Relaxed structures: P21/m Ir4Si5(100) on Fm-3m Cu(110)

1 cell of Ir4Si5(100) on 5 of Cu(110), with [010] along [001]; the film is strained by +2.2% and −1.2% in the plane and +0.1% along its normal. The learned potential PET-MAD placed the film on the substrate, for up to three pairs of terminations. DFT then relaxed up to 6 Å on each side of the interface, with the rest of the substrate held and the rest of the film rigid, and the same atoms of each slab alone.

The interface (50 Cu, 16 Ir and 20 Si atoms), relaxed in r2SCAN+rVV10:
86
Lattice="0 3.5694 0 -12.6197 0 0 0 0 38.4" pbc="T T F"
Cu -11.354 1.783 7.452
Cu -8.83 1.783 7.452
Cu -6.306 1.783 7.452
Cu -3.782 1.783 7.452
Cu -1.258 1.783 7.452
Cu -12.616 3.568 8.587
Cu -10.092 3.568 8.587
Cu -7.568 3.568 8.587
Cu -5.044 3.568 8.587
Cu -2.52 3.568 8.587
Cu -11.353 1.785 9.884
Cu -8.829 1.785 9.884
Cu -6.305 1.785 9.884
Cu -3.781 1.785 9.884
Cu -1.257 1.785 9.884
Cu -12.618 0 11.119
Cu -10.094 0 11.119
Cu -7.57 0 11.119
Cu -5.046 0 11.119
Cu -2.523 0 11.119
Cu -11.358 1.785 12.357
Cu -8.834 1.785 12.357
Cu -6.31 1.785 12.357
Cu -3.786 1.785 12.357
Cu -1.262 1.785 12.357
Cu -2.534 0 13.537
Cu -12.586 0 13.603
Cu -5.069 0 13.631
Cu -10.079 0 13.67
Cu -7.58 0 13.671
Cu -3.82 1.785 14.835
Cu -1.238 1.785 14.767
Cu -11.312 1.785 14.915
Cu -6.322 1.785 14.921
Cu -8.841 1.785 14.976
Cu -2.521 0 15.902
Cu -12.569 0 16.07
Cu -7.595 0 16.22
Cu -5.075 0 16.18
Cu -10.073 0 16.314
Cu -1.181 1.785 17.185
Cu -3.83 1.784 17.35
Cu -11.317 1.785 17.484
Cu -6.369 1.785 17.487
Cu -8.87 1.785 17.646
Cu -2.433 3.569 18.189
Cu -12.592 0 18.555
Cu -5.09 0 18.688
Cu -7.61 0 18.755
Cu -10.172 0 18.997
Si -1.405 1.785 19.633
Si -7 1.785 20.155
Ir -3.199 0.003 20.43
Ir -0.184 0.002 21.126
Ir -8.71 0 21.213
Ir -5.846 0 21.229
Si -4.024 1.787 21.717
Si -2.111 0.003 22.431
Si -10.855 0.001 22.453
Si -9.053 1.785 22.625
Si -0.224 1.786 22.716
Si -7.168 3.569 23.241
Ir -5.367 1.784 23.649
Ir -2.469 1.788 23.791
Ir -10.912 1.785 24.197
Ir -7.986 1.783 24.718
Si -4.229 0 24.786
Si -0.522 1.787 25.277
Si -9.547 3.569 25.583
Ir -2.109 0.005 26.025
Si -5.872 1.782 26.029
Ir -11.788 3.568 26.59
Ir -7.6 3.565 27.057
Ir -4.736 3.566 27.178
Si -2.973 1.785 27.521
Si -1.035 0.005 28.091
Si -9.873 3.567 28.114
Si -11.867 1.785 28.364
Si -7.936 1.782 28.437
Si -6.049 0 29.206
Ir -1.449 1.791 29.472
Ir -4.307 1.782 29.553
Ir -9.895 1.783 29.683
Si -3.058 3.568 30.362
Ir -7.009 1.786 30.517
Si -8.592 3.568 30.983

The strained slab of P21/m Ir4Si5(100) alone (16 Ir and 20 Si atoms), relaxed in r2SCAN+rVV10:
36
Lattice="0 3.5694 0 -12.6197 0 0 0 0 25.6" pbc="T T F"
Si -1.506 1.785 7.223
Ir -3.105 0.001 7.671
Si -6.987 1.784 7.816
Ir -0.189 0.001 8.499
Ir -5.802 3.568 8.643
Ir -8.634 3.568 8.736
Si -4.033 1.785 9.01
Si -2.141 0.002 9.735
Si -10.861 0 9.863
Si -9.071 1.784 10.088
Si -0.219 1.785 10.107
Si -7.113 3.568 10.669
Ir -5.335 1.783 11.038
Ir -2.469 1.787 11.117
Ir -10.925 1.784 11.62
Ir -7.969 1.782 12.137
Si -4.219 3.568 12.176
Si -0.544 1.786 12.66
Si -9.546 3.568 12.973
Ir -2.108 0.004 13.415
Si -5.872 1.781 13.419
Ir -11.787 3.567 13.98
Ir -7.599 3.564 14.447
Ir -4.735 3.565 14.568
Si -2.972 1.784 14.911
Si -1.035 0.004 15.481
Si -9.872 3.566 15.504
Si -11.866 1.784 15.754
Si -7.936 1.78 15.827
Si -6.048 3.568 16.595
Ir -4.306 1.782 16.943
Ir -1.448 1.79 16.862
Ir -9.894 1.782 17.073
Si -3.058 3.567 17.751
Ir -7.008 1.785 17.907
Si -8.591 3.567 18.373
